Relaxed structures from a DFT study of gaseous Ir(CO)3(NO); name: tricarbonyl(nitrosyl)iridium

They can include metastable forms and fragments. An ion may have rearranged or come apart. Learned potentials proposed many of the starting structures.

The neutral form of Ir(CO)3(NO) (3 C, 1 Ir, 1 N and 4 O atoms, singlet), relaxed in ωB97X-D3(BJ):
9
pbc="F F F"
Ir 0.093 -0.262 0.073
C -1.19 -0.07 -1.388
O -1.935 -0.008 -2.243
C -0.837 0.831 1.398
O -1.372 1.426 2.203
C 1.381 1.077 -0.532
O 2.165 1.821 -0.879
N 0.663 -1.883 0.533
O 1.03 -2.933 0.835

The cation of Ir(CO)3(NO) (3 C, 1 Ir, 1 N and 4 O atoms, charge +1, doublet), relaxed in ωB97X-D3(BJ):
9
pbc="F F F"
Ir -0.037 -0.029 -0.064
C -0.978 -0.587 -1.717
O -1.507 -0.89 -2.656
C 0.897 0.524 1.579
O 1.431 0.844 2.511
C 0.268 1.714 -0.822
O 0.45 2.734 -1.255
N -0.374 -1.885 0.725
O -0.15 -2.426 1.698

The anion of Ir(CO)3(NO) (3 C, 1 Ir, 1 N and 4 O atoms, charge -1, doublet), relaxed in ωB97X-D3(BJ):
9
pbc="F F F"
Ir 0.077 -0.054 -0.067
C -0.661 -0.407 -1.793
O -1.14 -0.523 -2.84
C -0.875 0.465 1.488
O -1.474 0.844 2.403
C 1.019 1.55 -0.411
O 1.554 2.555 -0.62
N 0.687 -1.86 0.448
O 0.814 -2.57 1.392
